Relaxed structures from a DFT study of Au on Te's site in free-standing monolayer 2H-MoTe2

They can include metastable forms and reference structures, such as a clean host or a free molecule. Learned potentials proposed many of the starting structures, and made any amorphous part.

A slab (AuMo36Te71, charge +1, net moment 2 μB), relaxed in HSE06:
108
Lattice="21.0747 0 0 -10.5374 18.2512 0 0 0 20" pbc="T T F"
Te -1.774 5.111 8.131
Te -8.755 17.202 8.131
Te -0.014 2.021 8.235
Te 3.504 2.043 8.205
Te 7.026 2.036 8.245
Te 17.549 2.023 8.232
Te 1.765 5.056 8.205
Te 15.807 5.081 8.245
Te 3.52 8.109 8.245
Te -1.756 11.156 8.247
Te -3.511 14.195 8.247
Te 10.548 14.191 8.245
Te 5.245 17.223 8.22
Te 8.77 17.228 8.232
Te 10.53 2.033 8.259
Te 14.044 2.034 8.252
Te 5.262 5.066 8.27
Te 8.78 5.073 8.258
Te 12.292 5.073 8.263
Te -3.52 8.116 8.253
Te 0.006 8.102 8.266
Te 7.027 8.109 8.258
Te 10.534 8.11 8.261
Te 14.043 8.116 8.251
Te 5.269 11.145 8.259
Te 12.294 11.146 8.251
Te -5.268 11.154 8.259
Te 1.759 11.154 8.251
Te 8.783 11.151 8.262
Te -7.025 14.187 8.253
Te -0.001 14.195 8.258
Te 3.514 14.191 8.257
Te 7.027 14.187 8.252
Te -5.275 17.248 8.266
Te -1.755 17.24 8.251
Te 1.753 17.241 8.258
Mo 3.436 0.023 10.009
Mo 7.033 0.019 10.037
Mo 10.534 0.004 10.044
Mo 1.766 3.048 9.982
Mo 5.249 3.012 10.036
Mo 8.769 3.048 10.047
Mo 12.292 3.039 10.046
Mo 15.807 3.061 10.028
Mo -1.776 3.204 9.955
Mo -0.018 6.006 10.009
Mo -3.473 6.061 10.027
Mo 3.477 6.082 10.036
Mo 7.027 6.085 10.048
Mo 14.06 6.095 10.042
Mo -1.765 9.128 10.034
Mo 1.777 9.123 10.037
Mo 5.268 9.112 10.047
Mo 12.292 9.125 10.048
Mo 15.797 9.121 10.043
Mo -3.507 12.171 10.041
Mo -0.001 12.16 10.041
Mo 3.513 12.163 10.044
Mo 7.022 12.168 10.046
Mo 10.552 12.171 10.042
Mo 14.041 12.162 10.043
Mo -5.272 15.201 10.034
Mo -1.764 15.213 10.041
Mo 1.758 15.211 10.043
Mo 5.275 15.226 10.038
Mo 8.798 15.201 10.028
Mo -8.781 15.255 10.027
Mo -10.408 18.154 9.956
Mo 3.53 18.249 10.038
Mo 6.981 18.226 10.018
Mo 10.535 6.084 10.05
Mo 8.78 9.124 10.05
Au -0.075 1.985 11.712
Te 3.456 2.022 11.812
Te 7.012 2.029 11.836
Te 10.531 2.031 11.833
Te 14.063 2.033 11.824
Te 17.609 2.037 11.772
Te 1.723 5.025 11.813
Te 5.252 5.061 11.813
Te 8.778 5.071 11.84
Te 12.3 5.071 11.831
Te 15.823 5.077 11.82
Te -3.509 8.1 11.817
Te 0.005 8.077 11.789
Te 3.507 8.1 11.836
Te 7.024 8.108 11.84
Te 10.536 8.111 11.839
Te 14.049 8.114 11.839
Te -1.755 11.148 11.832
Te 1.756 11.148 11.831
Te 5.268 11.147 11.833
Te -5.267 11.155 11.827
Te 8.785 11.158 11.831
Te 12.295 11.152 11.839
Te -7.034 14.204 11.817
Te -3.517 14.199 11.831
Te -0.003 14.194 11.826
Te 3.518 14.196 11.827
Te 7.035 14.204 11.824
Te 10.552 14.206 11.82
Te -1.762 17.24 11.831
Te 1.759 17.242 11.827
Te 5.261 17.233 11.843
Te -5.297 17.259 11.789
Te 8.812 17.273 11.772
Te -1.732 5.068 11.869
Te -8.772 17.259 11.869

A slab (AuMo36Te71, net moment 1 μB), relaxed in HSE06:
108
Lattice="21.0747 0 0 -10.5374 18.2512 0 0 0 20" pbc="T T F"
Te -0.022 2.016 8.221
Te 3.497 2.046 8.205
Te 7.02 2.034 8.247
Te 14.043 2.03 8.242
Te 17.549 2.034 8.201
Te 1.765 5.048 8.205
Te -1.774 5.097 8.16
Te -3.518 8.124 8.236
Te 3.515 8.105 8.248
Te 14.046 8.114 8.249
Te 12.294 11.15 8.249
Te -1.755 11.157 8.242
Te 1.758 11.153 8.247
Te -7.018 14.185 8.237
Te -3.509 14.196 8.242
Te 3.513 14.193 8.25
Te 7.023 14.188 8.243
Te -8.767 17.209 8.161
Te -1.756 17.24 8.247
Te 1.754 17.239 8.25
Te 8.78 17.223 8.202
Te 10.533 2.031 8.268
Te 5.262 5.066 8.27
Te 8.778 5.072 8.259
Te 12.291 5.071 8.256
Te 15.809 5.073 8.261
Te 0.002 8.104 8.262
Te 7.025 8.108 8.259
Te 10.535 8.111 8.269
Te 5.269 11.148 8.268
Te -5.268 11.154 8.26
Te 8.781 11.151 8.257
Te 0.001 14.196 8.26
Te 10.541 14.197 8.262
Te -5.275 17.244 8.262
Te 5.269 17.238 8.253
Mo -1.784 3.132 9.949
Mo -10.474 18.183 9.95
Mo 3.452 0.029 10.005
Mo 7.032 0.013 10.035
Mo 14.044 0.009 10.035
Mo 17.587 0.014 10.012
Mo 1.745 3.036 9.981
Mo 5.245 3.017 10.036
Mo 8.763 3.048 10.047
Mo 12.303 3.045 10.044
Mo 15.81 3.024 10.024
Mo -0.005 6.019 10.005
Mo -3.471 6.096 10.02
Mo 3.479 6.075 10.036
Mo 7.027 6.085 10.049
Mo 10.535 6.076 10.049
Mo 14.045 6.095 10.039
Mo -1.772 9.131 10.029
Mo 1.771 9.126 10.035
Mo 5.265 9.107 10.047
Mo 8.773 9.128 10.05
Mo 12.302 9.13 10.045
Mo 15.805 9.116 10.038
Mo -3.502 12.174 10.037
Mo 0 12.156 10.037
Mo 3.503 12.17 10.042
Mo 7.032 12.174 10.045
Mo 10.544 12.158 10.04
Mo 14.041 12.172 10.039
Mo -8.75 15.239 10.021
Mo -5.273 15.193 10.03
Mo -1.766 15.216 10.037
Mo 1.765 15.214 10.04
Mo 5.273 15.2 10.035
Mo 8.768 15.222 10.024
Mo -0.003 18.242 10.042
Au -0.053 1.997 11.757
Te 3.448 2.02 11.808
Te 7.006 2.026 11.832
Te 10.535 2.028 11.822
Te 14.065 2.029 11.828
Te 17.618 2.045 11.788
Te 1.717 5.019 11.808
Te -1.735 5.052 11.827
Te 5.251 5.059 11.815
Te 8.777 5.068 11.84
Te 12.301 5.07 11.834
Te 15.827 5.068 11.796
Te -3.507 8.106 11.823
Te -0.002 8.079 11.784
Te 3.501 8.097 11.832
Te 7.021 8.109 11.84
Te 10.539 8.112 11.829
Te 14.054 8.112 11.835
Te -1.755 11.149 11.827
Te 1.754 11.147 11.83
Te -5.266 11.155 11.816
Te 5.267 11.152 11.822
Te 8.785 11.16 11.835
Te 12.296 11.157 11.835
Te -7.027 14.204 11.824
Te -3.516 14.199 11.827
Te -0.001 14.195 11.816
Te 3.517 14.198 11.829
Te 7.033 14.208 11.829
Te 10.546 14.214 11.797
Te -1.763 17.239 11.83
Te 1.761 17.24 11.829
Te 5.288 17.249 11.802
Te -8.787 17.265 11.827
Te -5.299 17.253 11.785
Te 8.823 17.277 11.789

A slab (AuMo36Te71, charge -1, net moment 2 μB), relaxed in r2SCAN+rVV10:
108
Lattice="21.2375 0 0 -10.6187 18.3922 0 0 0 20" pbc="T T F"
Te 0.002 2.044 8.218
Te 3.569 2.036 8.163
Te 7.092 2.041 8.228
Te 14.149 2.042 8.228
Te 17.671 2.037 8.163
Te -1.776 5.14 8.162
Te 1.78 5.141 8.161
Te 5.307 5.106 8.25
Te 8.851 5.11 8.245
Te 12.389 5.11 8.245
Te -3.543 8.187 8.229
Te 0.001 8.186 8.241
Te 3.544 8.187 8.229
Te 7.081 8.175 8.245
Te 14.158 8.175 8.245
Te -1.77 11.248 8.236
Te 1.769 11.248 8.236
Te 8.849 11.238 8.246
Te 12.389 11.239 8.247
Te -7.071 14.295 8.231
Te -3.535 14.303 8.236
Te 3.534 14.302 8.236
Te 7.07 14.295 8.23
Te -8.829 17.347 8.165
Te 8.828 17.348 8.163
Te -5.303 17.366 8.242
Te -1.765 17.367 8.236
Te 1.766 17.368 8.236
Te 5.303 17.366 8.241
Te 10.62 2.044 8.253
Te 15.934 5.107 8.25
Te 10.619 8.175 8.26
Te -5.309 11.24 8.255
Te 5.308 11.239 8.255
Te 0 14.307 8.251
Te 10.618 14.309 8.252
Mo 1.85 3.116 9.928
Mo 19.392 3.114 9.928
Mo 10.617 18.3 9.93
Mo 3.516 0.014 9.998
Mo 7.094 0.005 10.027
Mo 14.145 0.005 10.026
Mo 17.721 0.013 9.997
Mo 5.304 3.03 10.013
Mo 15.937 3.031 10.013
Mo 8.842 3.067 10.038
Mo 12.398 3.068 10.038
Mo -3.504 6.143 10.014
Mo 0.003 6.106 9.997
Mo 3.507 6.143 10.013
Mo 7.085 6.135 10.036
Mo 10.62 6.122 10.045
Mo 14.155 6.134 10.036
Mo -1.78 9.209 10.027
Mo 1.781 9.209 10.027
Mo 5.308 9.187 10.039
Mo 8.842 9.2 10.046
Mo 12.397 9.2 10.046
Mo 15.931 9.188 10.04
Mo -3.529 12.269 10.039
Mo 0 12.256 10.036
Mo 3.528 12.268 10.038
Mo 7.084 12.266 10.04
Mo 10.618 12.255 10.038
Mo 14.152 12.267 10.041
Mo -8.822 15.35 10.016
Mo -5.305 15.311 10.029
Mo -1.777 15.331 10.036
Mo 1.777 15.331 10.036
Mo 5.304 15.312 10.028
Mo 8.821 15.351 10.015
Mo 0.001 18.381 10.037
Au 0.003 2.044 11.612
Te 3.49 2.044 11.799
Te 7.065 2.04 11.826
Te 10.62 2.042 11.824
Te 14.174 2.041 11.826
Te 17.75 2.043 11.799
Te -1.741 5.069 11.8
Te 1.745 5.07 11.801
Te 5.285 5.094 11.793
Te 8.843 5.106 11.837
Te 12.397 5.106 11.837
Te 15.956 5.094 11.793
Te -3.528 8.164 11.826
Te 0.001 8.156 11.793
Te 3.529 8.164 11.826
Te 7.073 8.169 11.838
Te 10.619 8.174 11.833
Te 14.165 8.169 11.838
Te -5.307 11.241 11.825
Te -1.768 11.237 11.833
Te 1.767 11.237 11.833
Te 5.306 11.24 11.824
Te 8.849 11.246 11.838
Te 12.387 11.247 11.839
Te -7.083 14.319 11.828
Te -3.542 14.309 11.834
Te 0 14.307 11.822
Te 3.542 14.309 11.833
Te 7.082 14.318 11.826
Te 10.617 14.335 11.795
Te -8.873 17.415 11.801
Te -5.327 17.381 11.793
Te -1.774 17.372 11.832
Te 1.775 17.372 11.832
Te 5.328 17.381 11.793
Te 8.87 17.414 11.802

A slab (AuMo36Te71, charge -1), relaxed in r2SCAN+rVV10:
108
Lattice="21.2375 0 0 -10.6187 18.3922 0 0 0 20" pbc="T T F"
Te 3.584 2.024 8.148
Te -8.808 17.343 8.148
Te 7.093 2.039 8.241
Te 14.138 2.046 8.239
Te -0.025 2.059 8.23
Te 17.646 2.053 8.174
Te 1.756 5.061 8.243
Te 15.912 5.119 8.248
Te -1.803 5.152 8.173
Te -3.551 8.192 8.239
Te -0.002 8.17 8.246
Te -1.764 11.24 8.245
Te -7.067 14.297 8.241
Te -3.522 14.296 8.238
Te -5.283 17.356 8.243
Te -1.752 17.361 8.238
Te 1.773 17.366 8.245
Te 5.314 17.376 8.247
Te 8.884 17.407 8.242
Te 10.615 2.043 8.258
Te 5.295 5.094 8.267
Te 8.841 5.111 8.256
Te 12.374 5.114 8.255
Te 3.535 8.159 8.252
Te 7.071 8.17 8.272
Te 10.608 8.181 8.272
Te 14.147 8.185 8.254
Te -5.309 11.244 8.258
Te 1.777 11.233 8.255
Te 5.314 11.238 8.274
Te 12.383 11.247 8.257
Te 8.849 11.25 8.272
Te 0.013 14.299 8.254
Te 3.55 14.303 8.255
Te 7.09 14.318 8.253
Te 10.625 14.327 8.268
Mo 19.338 3.142 9.941
Mo 3.524 0.011 9.994
Mo 14.152 0.006 10.036
Mo 17.692 0.056 10.019
Mo 1.87 2.933 9.964
Mo 5.292 3.011 10.031
Mo 15.916 3.05 10.022
Mo 8.842 3.068 10.048
Mo 12.385 3.069 10.046
Mo -3.531 6.15 10.022
Mo -0.052 6.111 10.018
Mo 3.515 6.116 10.041
Mo 14.14 6.142 10.043
Mo -1.777 9.201 10.036
Mo 1.771 9.188 10.046
Mo 15.923 9.199 10.046
Mo -7.084 12.268 10.048
Mo -3.527 12.265 10.043
Mo 0.004 12.253 10.046
Mo -5.292 15.305 10.031
Mo -1.764 15.324 10.039
Mo 1.78 15.329 10.046
Mo 5.317 15.331 10.046
Mo -8.809 15.371 10.031
Mo 8.849 15.358 10.042
Mo -10.456 18.372 9.964
Mo -3.511 18.389 10.031
Mo 0.004 18.381 10.043
Mo 7.075 6.117 10.056
Mo 10.607 6.128 10.056
Mo 5.295 9.183 10.06
Mo 8.838 9.203 10.064
Mo 12.386 9.209 10.056
Mo 3.537 12.264 10.054
Mo 7.085 12.282 10.061
Mo 10.629 12.273 10.056
Au -0.071 2.086 11.635
Te 7.072 2.03 11.832
Te 10.617 2.038 11.835
Te 14.163 2.045 11.834
Te 17.721 2.072 11.824
Te 1.717 4.995 11.765
Te -1.781 5.077 11.824
Te 5.281 5.073 11.823
Te 12.386 5.109 11.844
Te 15.933 5.107 11.806
Te -0.008 8.148 11.818
Te 3.518 8.145 11.848
Te -3.537 8.171 11.833
Te 10.614 8.178 11.847
Te 14.157 8.178 11.844
Te -5.305 11.245 11.835
Te -1.766 11.232 11.838
Te 1.769 11.229 11.843
Te 5.309 11.24 11.845
Te -7.07 14.32 11.833
Te -3.529 14.304 11.838
Te 0.007 14.302 11.833
Te 3.549 14.312 11.843
Te 7.094 14.34 11.849
Te 10.636 14.35 11.822
Te -5.311 17.372 11.792
Te -1.763 17.364 11.838
Te 1.779 17.372 11.838
Te 5.329 17.392 11.818
Te 8.922 17.474 11.767
Te 3.519 1.984 11.852
Te 8.84 5.101 11.852
Te 7.067 8.164 11.851
Te 8.853 11.257 11.851
Te 12.391 11.253 11.852
Te -8.807 17.42 11.852

A slab (AuMo36Te71, charge -1, net moment 2 μB), relaxed in HSE06:
108
Lattice="21.0747 0 0 -10.5374 18.2512 0 0 0 20" pbc="T T F"
Te 0.001 2.028 8.236
Te 3.541 2.021 8.178
Te 7.037 2.024 8.232
Te 14.039 2.024 8.231
Te 17.535 2.021 8.177
Te -1.763 5.098 8.177
Te 1.765 5.099 8.177
Te 8.782 5.069 8.245
Te 12.294 5.069 8.245
Te -3.514 8.124 8.232
Te 3.515 8.124 8.232
Te 7.025 8.112 8.245
Te 14.051 8.112 8.244
Te -1.755 11.16 8.238
Te 1.756 11.16 8.238
Te 8.781 11.153 8.244
Te 12.295 11.153 8.244
Te -7.015 14.187 8.231
Te -3.506 14.193 8.238
Te 3.507 14.193 8.238
Te 7.016 14.187 8.231
Te -8.76 17.216 8.177
Te -5.261 17.233 8.249
Te -1.751 17.234 8.238
Te 1.751 17.233 8.238
Te 5.262 17.233 8.249
Te 8.761 17.216 8.176
Te 10.538 2.026 8.257
Te 5.263 5.066 8.258
Te 15.813 5.066 8.257
Te 0.001 8.12 8.25
Te 10.538 8.111 8.26
Te -5.266 11.154 8.257
Te 5.267 11.154 8.257
Te 0 14.195 8.253
Te 10.538 14.202 8.257
Mo 1.832 3.087 9.941
Mo 19.244 3.087 9.941
Mo 10.538 18.163 9.94
Mo 3.494 0.01 10.004
Mo 7.044 0.004 10.025
Mo 14.032 0.004 10.025
Mo 17.582 0.01 10.003
Mo 5.268 3.005 10.015
Mo 8.772 3.044 10.033
Mo 12.304 3.044 10.033
Mo 15.808 3.005 10.014
Mo -3.479 6.101 10.014
Mo 0.001 6.062 10.004
Mo 3.48 6.101 10.015
Mo 7.033 6.088 10.031
Mo 10.538 6.073 10.036
Mo 14.043 6.088 10.03
Mo -1.769 9.14 10.025
Mo 1.77 9.14 10.025
Mo 5.267 9.116 10.033
Mo 8.773 9.131 10.036
Mo 12.303 9.131 10.036
Mo 15.809 9.116 10.033
Mo -3.499 12.175 10.032
Mo 0.001 12.161 10.032
Mo 3.501 12.175 10.032
Mo 7.032 12.174 10.032
Mo 10.538 12.159 10.03
Mo 14.044 12.174 10.032
Mo -8.749 15.228 10.013
Mo -5.262 15.191 10.025
Mo -1.762 15.213 10.032
Mo 1.763 15.213 10.031
Mo 5.263 15.191 10.025
Mo 8.75 15.228 10.013
Mo 0.001 18.237 10.033
Au 0.001 2.026 11.683
Te 3.474 2.027 11.798
Te 7.016 2.024 11.819
Te 10.538 2.026 11.81
Te 14.06 2.024 11.818
Te 17.602 2.027 11.797
Te -1.735 5.037 11.799
Te 1.736 5.037 11.799
Te 5.247 5.057 11.783
Te 8.776 5.067 11.823
Te 12.3 5.067 11.823
Te 15.829 5.057 11.783
Te -3.504 8.105 11.818
Te 0.001 8.099 11.787
Te 3.505 8.105 11.818
Te 7.021 8.108 11.824
Te 10.538 8.112 11.814
Te 14.055 8.108 11.823
Te -5.266 11.155 11.809
Te -1.754 11.153 11.822
Te 1.755 11.153 11.822
Te 5.267 11.155 11.809
Te 8.782 11.16 11.823
Te 12.293 11.16 11.823
Te -7.026 14.206 11.817
Te -3.512 14.197 11.822
Te 0.001 14.196 11.811
Te 3.513 14.197 11.822
Te 7.027 14.206 11.817
Te 10.538 14.221 11.782
Te -5.279 17.243 11.786
Te -1.757 17.236 11.822
Te 1.759 17.236 11.822
Te 5.28 17.243 11.786
Te -8.799 17.271 11.798
Te 8.8 17.271 11.798

A slab (AuMo36Te71, charge -1), relaxed in HSE06:
108
Lattice="21.0747 0 0 -10.5374 18.2512 0 0 0 20" pbc="T T F"
Te -0.026 2.044 8.233
Te 3.548 2.011 8.159
Te 7.033 2.025 8.243
Te 14.03 2.03 8.24
Te 17.513 2.036 8.183
Te -1.788 5.109 8.184
Te -3.524 8.128 8.24
Te -1.751 11.153 8.245
Te -7.018 14.19 8.243
Te -3.498 14.186 8.237
Te -8.75 17.216 8.16
Te -5.246 17.224 8.244
Te -1.741 17.229 8.237
Te 1.76 17.234 8.245
Te 10.532 2.028 8.259
Te 1.744 5.02 8.252
Te 5.253 5.056 8.269
Te 8.772 5.072 8.256
Te 12.279 5.075 8.254
Te 15.791 5.079 8.251
Te -0.002 8.103 8.251
Te 3.507 8.096 8.254
Te 7.016 8.107 8.271
Te 10.526 8.118 8.272
Te 14.038 8.122 8.254
Te 1.763 11.146 8.255
Te -5.271 11.158 8.259
Te 5.273 11.151 8.275
Te 8.78 11.164 8.272
Te 12.287 11.161 8.256
Te 0.011 14.189 8.254
Te 3.523 14.194 8.255
Te 7.035 14.208 8.254
Te 10.541 14.216 8.27
Te 5.276 17.244 8.252
Te 8.819 17.274 8.253
Mo 19.201 3.109 9.944
Mo 3.498 0.008 9.992
Mo 14.041 0.006 10.031
Mo 17.559 0.052 10.018
Mo 1.841 2.907 9.968
Mo 5.249 2.991 10.028
Mo 8.772 3.045 10.041
Mo 12.289 3.045 10.039
Mo 15.791 3.026 10.018
Mo -3.507 6.104 10.018
Mo -0.046 6.061 10.017
Mo 3.49 6.071 10.038
Mo 7.021 6.071 10.05
Mo 10.525 6.08 10.048
Mo 14.03 6.095 10.036
Mo -1.765 9.13 10.03
Mo 1.758 9.118 10.04
Mo 12.291 9.138 10.048
Mo 15.801 9.128 10.039
Mo -3.501 12.171 10.035
Mo 0.003 12.158 10.037
Mo 3.508 12.17 10.047
Mo 10.547 12.177 10.05
Mo 14.042 12.174 10.041
Mo -5.253 15.188 10.024
Mo -1.753 15.208 10.031
Mo 1.766 15.212 10.037
Mo 5.276 15.212 10.041
Mo 8.781 15.235 10.039
Mo -8.748 15.251 10.028
Mo -10.379 18.248 9.969
Mo -3.486 18.249 10.024
Mo 0.003 18.239 10.035
Mo 5.254 9.111 10.054
Mo 8.769 9.133 10.056
Mo 7.03 12.187 10.054
Au -0.062 2.066 11.711
Te 3.49 1.968 11.841
Te 7.016 2.014 11.819
Te 10.534 2.022 11.819
Te 14.052 2.029 11.821
Te 17.581 2.057 11.815
Te -1.771 5.039 11.815
Te 1.708 4.961 11.758
Te 5.242 5.037 11.812
Te 8.772 5.062 11.838
Te 12.29 5.07 11.83
Te 15.808 5.069 11.794
Te -3.512 8.109 11.821
Te -0.009 8.086 11.805
Te 3.491 8.085 11.837
Te 7.012 8.101 11.837
Te 10.532 8.115 11.832
Te 14.048 8.115 11.83
Te -1.754 11.147 11.824
Te 1.754 11.144 11.829
Te -5.265 11.16 11.819
Te 5.267 11.154 11.829
Te 8.783 11.17 11.837
Te 12.295 11.165 11.838
Te -7.018 14.21 11.819
Te -3.504 14.194 11.822
Te 0.005 14.192 11.816
Te 3.52 14.202 11.829
Te 7.037 14.228 11.837
Te 10.552 14.235 11.813
Te -5.27 17.238 11.78
Te -1.751 17.231 11.822
Te 1.763 17.238 11.824
Te -8.74 17.287 11.841
Te 5.286 17.259 11.806
Te 8.852 17.335 11.759

A slab (AuMo36Te71, charge -1), relaxed in HSE06:
108
Lattice="21.0747 0 0 -10.5374 18.2512 0 0 0 20" pbc="T T F"
Te 0.002 2.025 8.248
Te 3.506 2.014 8.213
Te 7.027 2.022 8.244
Te 14.05 2.024 8.247
Te 17.57 2.022 8.22
Te -1.767 5.118 8.166
Te 1.762 5.125 8.156
Te -3.517 8.127 8.25
Te 3.517 8.13 8.246
Te 1.756 11.168 8.249
Te -8.77 17.197 8.197
Te 8.778 17.208 8.208
Te 10.537 2.027 8.272
Te 5.252 5.064 8.274
Te 8.777 5.066 8.265
Te 12.298 5.066 8.266
Te 15.819 5.067 8.273
Te -0.001 8.13 8.268
Te 7.024 8.109 8.259
Te 10.537 8.105 8.277
Te 14.05 8.109 8.261
Te 8.781 11.147 8.264
Te 12.295 11.145 8.264
Te -5.267 11.153 8.274
Te -1.757 11.167 8.25
Te 5.268 11.155 8.271
Te -7.019 14.181 8.256
Te -3.509 14.194 8.254
Te -0.001 14.2 8.266
Te 3.509 14.196 8.253
Te 7.02 14.185 8.251
Te 10.54 14.185 8.269
Te -5.271 17.23 8.263
Te -1.756 17.236 8.257
Te 1.756 17.237 8.256
Te 5.268 17.231 8.254
Mo 1.78 3.165 9.942
Mo 7.031 0.006 10.04
Mo 14.046 0.003 10.04
Mo 5.262 3.005 10.025
Mo 8.766 3.037 10.049
Mo 12.307 3.038 10.05
Mo 15.812 3.015 10.029
Mo -1.77 3.158 9.956
Mo -3.466 6.099 10.031
Mo -0.003 6.052 10.009
Mo 3.459 6.103 10.026
Mo 7.022 6.088 10.046
Mo 14.051 6.089 10.049
Mo -1.773 9.149 10.038
Mo 1.773 9.149 10.037
Mo 5.269 9.117 10.047
Mo 10.539 12.15 10.05
Mo -3.5 12.176 10.049
Mo 0 12.165 10.045
Mo 3.501 12.175 10.046
Mo 7.03 12.17 10.05
Mo -8.762 15.215 10.037
Mo -5.262 15.193 10.043
Mo -1.764 15.212 10.047
Mo 1.763 15.213 10.046
Mo 5.265 15.197 10.04
Mo 8.764 15.21 10.033
Mo -7.067 18.22 10.022
Mo 0 18.241 10.047
Mo 7.05 18.228 10.02
Mo 10.56 18.161 9.973
Mo 10.537 6.069 10.054
Mo 8.771 9.122 10.054
Mo 12.302 9.122 10.056
Mo 15.805 9.116 10.05
Mo 14.044 12.165 10.052
Au -0.007 1.982 11.701
Te 3.432 2.032 11.772
Te 7.003 2.023 11.834
Te 10.537 2.025 11.826
Te 14.071 2.023 11.834
Te 17.638 2.033 11.777
Te -1.72 5.066 11.839
Te 1.718 5.063 11.835
Te 5.232 5.054 11.794
Te 8.769 5.063 11.836
Te 12.303 5.063 11.838
Te 15.837 5.057 11.802
Te -3.503 8.109 11.831
Te 0 8.103 11.788
Te 3.503 8.109 11.829
Te 7.017 8.104 11.841
Te 10.536 8.104 11.833
Te 14.056 8.104 11.844
Te -5.264 11.153 11.829
Te -1.753 11.158 11.838
Te 1.755 11.158 11.837
Te 5.265 11.154 11.826
Te 8.779 11.152 11.84
Te 12.294 11.15 11.843
Te -7.025 14.199 11.834
Te -3.512 14.198 11.839
Te 0.001 14.199 11.826
Te 3.514 14.199 11.835
Te 7.026 14.202 11.832
Te 10.537 14.203 11.811
Te -8.797 17.248 11.835
Te -5.286 17.242 11.807
Te -1.762 17.239 11.834
Te 1.762 17.24 11.833
Te 5.284 17.241 11.81
Te 8.808 17.255 11.815

A slab (AuMo36Te71, charge -2, net moment 1 μB), relaxed in r2SCAN+rVV10:
108
Lattice="21.2375 0 0 -10.6187 18.3922 0 0 0 20" pbc="T T F"
Te 3.617 2.026 8.154
Te 7.11 2.036 8.24
Te 14.13 2.035 8.237
Te 17.629 2.027 8.159
Te 0 2.06 8.25
Te -1.776 5.126 8.204
Te 1.772 5.116 8.214
Te -3.542 8.18 8.247
Te 3.54 8.177 8.245
Te -1.769 11.238 8.249
Te -7.069 14.31 8.241
Te -3.528 14.296 8.245
Te 3.527 14.294 8.244
Te 7.066 14.305 8.242
Te -8.813 17.378 8.188
Te -5.277 17.359 8.239
Te -1.755 17.357 8.24
Te 1.756 17.356 8.241
Te 5.278 17.359 8.241
Te 8.805 17.365 8.172
Te 10.62 2.039 8.259
Te 5.31 5.104 8.261
Te 8.854 5.111 8.255
Te 12.385 5.111 8.256
Te 15.928 5.104 8.262
Te 0 8.174 8.251
Te 7.08 8.179 8.262
Te 10.619 8.183 8.272
Te 14.157 8.18 8.261
Te -5.31 11.243 8.266
Te 1.768 11.237 8.251
Te 5.308 11.24 8.266
Te 8.85 11.253 8.26
Te 12.386 11.254 8.262
Te 0 14.294 8.254
Te 10.618 14.337 8.264
Mo 1.936 3.051 9.946
Mo 19.312 3.073 9.945
Mo 10.596 18.313 9.935
Mo 3.58 0.033 10.006
Mo 17.672 0.021 10.005
Mo 5.324 3.019 10.024
Mo 15.913 3.017 10.023
Mo 8.854 3.067 10.047
Mo 12.388 3.066 10.047
Mo -3.518 6.14 10.031
Mo -0.007 6.124 10.028
Mo 3.52 6.14 10.03
Mo 7.09 6.131 10.046
Mo 14.149 6.133 10.046
Mo -1.772 9.203 10.042
Mo 1.773 9.2 10.042
Mo -3.527 12.265 10.048
Mo -0.001 12.253 10.047
Mo 3.527 12.265 10.048
Mo 7.081 12.273 10.05
Mo 10.617 12.279 10.049
Mo -5.291 15.316 10.035
Mo -1.767 15.322 10.043
Mo 1.768 15.32 10.043
Mo 5.289 15.313 10.035
Mo -8.818 15.367 10.026
Mo 8.814 15.367 10.025
Mo -3.507 18.383 10.033
Mo 0 18.375 10.044
Mo 3.508 18.386 10.033
Mo 10.619 6.128 10.054
Mo -5.307 9.193 10.052
Mo 5.304 9.191 10.051
Mo 8.844 9.211 10.057
Mo 12.394 9.21 10.057
Mo -7.082 12.279 10.05
Au 0.002 2.103 11.552
Te 3.537 2.025 11.84
Te 7.084 2.031 11.832
Te 10.62 2.035 11.834
Te 14.157 2.031 11.834
Te 17.711 2.025 11.831
Te -1.758 5.047 11.803
Te 1.754 5.038 11.793
Te 5.292 5.085 11.803
Te 8.846 5.107 11.846
Te 12.393 5.106 11.844
Te 15.945 5.084 11.802
Te -3.529 8.162 11.839
Te 0 8.158 11.821
Te 3.528 8.159 11.84
Te 7.074 8.171 11.843
Te 10.619 8.182 11.842
Te 14.163 8.172 11.845
Te -5.308 11.246 11.835
Te -1.768 11.233 11.843
Te 1.767 11.232 11.842
Te 5.306 11.243 11.835
Te 8.851 11.262 11.846
Te 12.386 11.263 11.844
Te -7.08 14.336 11.834
Te -3.535 14.305 11.84
Te 0 14.298 11.835
Te 3.534 14.303 11.842
Te 7.077 14.331 11.833
Te 10.617 14.366 11.805
Te -5.301 17.374 11.808
Te -1.765 17.362 11.841
Te 1.766 17.361 11.84
Te 5.304 17.374 11.804
Te 8.85 17.442 11.807
Te -8.859 17.455 11.791
